Relaxed point defects in Co3Ga4ZnNi4 (Pmma)

Each is one defect in a periodic cell, named by the atoms that it adds and removes. Nearby atoms may have rearranged, and its site needn't be the most stable one. Unless it was free, the lattice is the bulk crystal's, which may come from another functional.

One Co vacancy (Co35Ga48Ni48Zn12, net moment 61.2 μB), relaxed in r2SCAN:
143
Lattice="8.0468 0 0 0 8.6748 0 16.0935 0 24.2199" pbc="T T T"
Co 3.033 1.446 0.91
Co 7.026 1.446 0.91
Co 3.014 4.324 0.948
Co 7.045 4.324 0.948
Co 3.014 7.242 0.948
Co 7.045 7.242 0.948
Co 5.029 2.893 1.005
Co 1.006 5.783 0.998
Co 5.029 5.783 1.019
Co 5.029 8.673 1.005
Co 1.006 0.028 1.053
Co 1.006 2.864 1.053
Ga 2.939 0.06 2.958
Ga 7.119 0.06 2.958
Co 5.029 1.446 2.961
Ga 2.939 2.831 2.958
Ga 7.119 2.831 2.958
Co 5.029 4.306 2.968
Co 9.053 4.372 2.978
Ga 3.037 5.783 2.969
Ga 7.021 5.783 2.969
Co 9.053 7.194 2.978
Co 5.029 7.26 2.968
Ga 9.053 0.043 4.925
Ga 9.053 2.848 4.925
Ga 5.029 2.893 4.986
Ni 7.057 4.303 5.011
Ni 11.049 4.303 5.011
Ga 5.029 5.783 4.983
Ga 9.053 5.783 5.009
Ni 7.057 7.263 5.011
Ni 11.049 7.263 5.011
Ga 5.029 8.673 4.986
Ni 7.015 1.446 5.064
Ni 11.09 1.446 5.064
Ni 9.053 1.446 6.924
Ni 5.029 1.446 6.989
Ni 5.029 4.337 6.959
Ni 9.053 4.318 6.961
Ni 5.029 7.23 6.959
Ni 9.053 7.248 6.961
Ga 7.042 2.897 7.092
Ga 11.063 2.897 7.092
Ga 7.044 5.783 7.064
Ga 11.061 5.783 7.064
Ga 7.042 8.67 7.092
Ga 11.063 8.67 7.092
Zn 9.053 0.011 9.055
Ni 7.029 1.446 9.062
Ni 11.076 1.446 9.062
Zn 9.053 2.88 9.055
Zn 13.076 2.904 9.071
Ni 7.047 4.345 9.063
Ni 11.059 4.345 9.063
Zn 9.053 5.783 9.053
Zn 13.076 5.783 9.057
Ni 7.047 7.222 9.063
Ni 11.059 7.222 9.063
Zn 13.076 8.662 9.071
Ga 11.064 0 11.04
Ga 15.087 0 11.04
Ga 11.064 2.892 11.04
Ga 15.087 2.892 11.04
Ga 11.064 5.783 11.044
Ga 15.088 5.783 11.044
Ni 9.053 1.446 11.157
Ni 13.076 1.446 11.164
Ni 9.053 4.337 11.152
Ni 13.076 4.343 11.163
Ni 9.053 7.23 11.152
Ni 13.076 7.224 11.163
Ni 11.065 1.446 13.055
Ni 15.087 1.446 13.055
Ni 11.063 4.337 13.053
Ni 15.089 4.337 13.053
Ni 11.063 7.229 13.053
Ni 15.089 7.229 13.053
Ga 9.053 0 13.17
Ga 9.053 2.891 13.17
Ga 13.076 2.893 13.173
Ga 9.053 5.783 13.17
Ga 13.076 5.783 13.177
Ga 13.076 8.674 13.173
Zn 11.064 -0.001 15.149
Zn 15.088 -0.001 15.149
Zn 11.064 2.892 15.149
Zn 15.088 2.892 15.149
Zn 11.064 5.783 15.149
Zn 15.088 5.783 15.149
Ni 13.076 1.446 15.154
Ni 17.099 1.446 15.152
Ni 13.076 4.337 15.154
Ni 17.099 4.337 15.152
Ni 13.076 7.229 15.154
Ni 17.099 7.229 15.152
Ga 13.076 -0.001 17.134
Ga 17.099 0 17.134
Ga 13.076 2.892 17.134
Ga 17.099 2.892 17.134
Ga 13.076 5.783 17.132
Ga 17.099 5.783 17.133
Ni 15.087 1.446 17.246
Ni 19.112 1.446 17.246
Ni 15.088 4.337 17.248
Ni 19.111 4.337 17.248
Ni 15.088 7.23 17.248
Ni 19.111 7.23 17.248
Ga 15.089 0 19.229
Ga 19.11 0 19.229
Ni 13.076 1.446 19.192
Ni 17.099 1.446 19.194
Ga 15.089 2.892 19.229
Ga 19.11 2.892 19.229
Ni 13.076 4.338 19.192
Ni 17.099 4.341 19.196
Ga 15.088 5.783 19.228
Ga 19.111 5.783 19.228
Ni 13.076 7.229 19.192
Ni 17.099 7.226 19.196
Ga 17.099 0.002 21.267
Co 15.085 1.446 21.255
Co 19.113 1.446 21.255
Ga 17.099 2.889 21.267
Ga 21.123 2.894 21.262
Co 15.088 4.341 21.254
Co 19.111 4.341 21.254
Ga 17.099 5.783 21.279
Ga 21.123 5.783 21.267
Co 15.088 7.226 21.254
Co 19.111 7.226 21.254
Ga 21.123 8.672 21.262
Co 19.108 2.898 23.22
Co 23.138 2.898 23.22
Co 19.109 5.783 23.239
Co 23.136 5.783 23.239
Co 19.108 8.668 23.22
Co 23.138 8.668 23.22
Co 17.099 1.446 23.32
Co 21.123 1.446 23.294
Co 17.099 4.325 23.309
Co 21.123 4.338 23.303
Co 17.099 7.242 23.309
Co 21.123 7.228 23.303
